Relaxed crystal structures

Y5Ru2Bi (I4/mcm), relaxed in r2SCAN:
{"group": "I4/mcm", "cell": {"a": 7.75, "c": 13.756}, "sites": [["Y", "4c", 0, 0, 0], ["Y", "16l", 0.1563, 0.6563, 0.1317], ["Ru", "8h", 0.36, 0.86, 0], ["Bi", "4a", 0, 0, 0.25]]}

Y4BiTe3 (Pm-3m), relaxed in r2SCAN:
{"group": "Pm-3m", "cell": {"a": 6.203}, "sites": [["Bi", "1a", 0, 0, 0], ["Te", "3c", 0, 0.5, 0.5], ["Y", "1b", 0.5, 0.5, 0.5], ["Y", "3d", 0.5, 0, 0]]}

Y4BiTe3 (Pm-3m), relaxed in PBEsol:
{"group": "Pm-3m", "cell": {"a": 6.119}, "sites": [["Bi", "1a", 0, 0, 0], ["Te", "3c", 0, 0.5, 0.5], ["Y", "1b", 0.5, 0.5, 0.5], ["Y", "3d", 0.5, 0, 0]]}

Y4BiO4Te (P4/mmm), relaxed in r2SCAN:
{"group": "P4/mmm", "cell": {"a": 3.899, "c": 12.971}, "sites": [["Bi", "1a", 0, 0, 0], ["Te", "1d", 0.5, 0.5, 0.5], ["Y", "2h", 0.5, 0.5, 0.175], ["Y", "2g", 0, 0, 0.343], ["O", "4i", 0, 0.5, 0.2588]]}

Sr3BiF4 (P4/mmm), relaxed in r2SCAN:
{"group": "P4/mmm", "cell": {"a": 4.074, "c": 10.099}, "sites": [["Sr", "1a", 0, 0, 0], ["Bi", "1b", 0, 0, 0.5], ["Sr", "2h", 0.5, 0.5, 0.2832], ["F", "4i", 0, 0.5, 0.1428]]}

BaSr2BiF4 (P4/mmm), relaxed in r2SCAN:
{"group": "P4/mmm", "cell": {"a": 4.164, "c": 10.354}, "sites": [["Ba", "1a", 0, 0, 0], ["Bi", "1b", 0, 0, 0.5], ["Sr", "2h", 0.5, 0.5, 0.2899], ["F", "4i", 0, 0.5, 0.1557]]}

BaSr2BiF4 (P4mm), relaxed in r2SCAN:
{"group": "P4mm", "cell": {"a": 4.137, "c": 10.368}, "sites": [["Sr", "1a", 0, 0, 0], ["F", "2c", 0.5, 0, 0.1367], ["Ba", "1b", 0.5, 0.5, 0.2928], ["Bi", "1a", 0, 0, 0.5186], ["Sr", "1b", 0.5, 0.5, 0.7284], ["F", "2c", 0.5, 0, 0.8616]]}

Sr7Bi2F10 (I4/mmm), relaxed in r2SCAN:
{"group": "I4/mmm", "cell": {"a": 4.078, "c": 46.167}, "sites": [["Sr", "2a", 0, 0, 0], ["Sr", "4e", 0, 0, 0.4382], ["Sr", "4e", 0, 0, 0.3433], ["Sr", "4e", 0, 0, 0.2185], ["Bi", "4e", 0, 0, 0.1093], ["F", "8g", 0, 0.5, 0.0312], ["F", "8g", 0, 0.5, 0.1873], ["F", "4d", 0, 0.5, 0.25]]}

Sr6CaBi2F10 (I4/mmm), relaxed in r2SCAN:
{"group": "I4/mmm", "cell": {"a": 4.034, "c": 45.952}, "sites": [["Ca", "2a", 0, 0, 0], ["Sr", "4e", 0, 0, 0.4403], ["Sr", "4e", 0, 0, 0.3446], ["Sr", "4e", 0, 0, 0.2181], ["Bi", "4e", 0, 0, 0.1075], ["F", "8g", 0, 0.5, 0.0287], ["F", "8g", 0, 0.5, 0.1865], ["F", "4d", 0, 0.5, 0.25]]}

Sr6CaBi2F10 (Cmmm), relaxed in r2SCAN:
{"group": "Cmmm", "cell": {"a": 45.81, "b": 5.71, "c": 5.716}, "sites": [["Sr", "2a", 0, 0, 0], ["Sr", "2c", 0.5, 0, 0.5], ["Sr", "4g", 0.4371, 0, 0], ["Sr", "4h", 0.0629, 0, 0.5], ["Bi", "4g", 0.1106, 0, 0], ["Bi", "4h", 0.3891, 0, 0.5], ["Sr", "4g", 0.3413, 0, 0], ["Sr", "4h", 0.1585, 0, 0.5], ["Ca", "4g", 0.2198, 0, 0], ["Sr", "4h", 0.2804, 0, 0.5], ["F", "16r", 0.0317, 0.2501, 0.2501], ["F", "16r", 0.1897, 0.2423, 0.2434], ["F", "8m", 0.25, 0.25, 0.237]]}
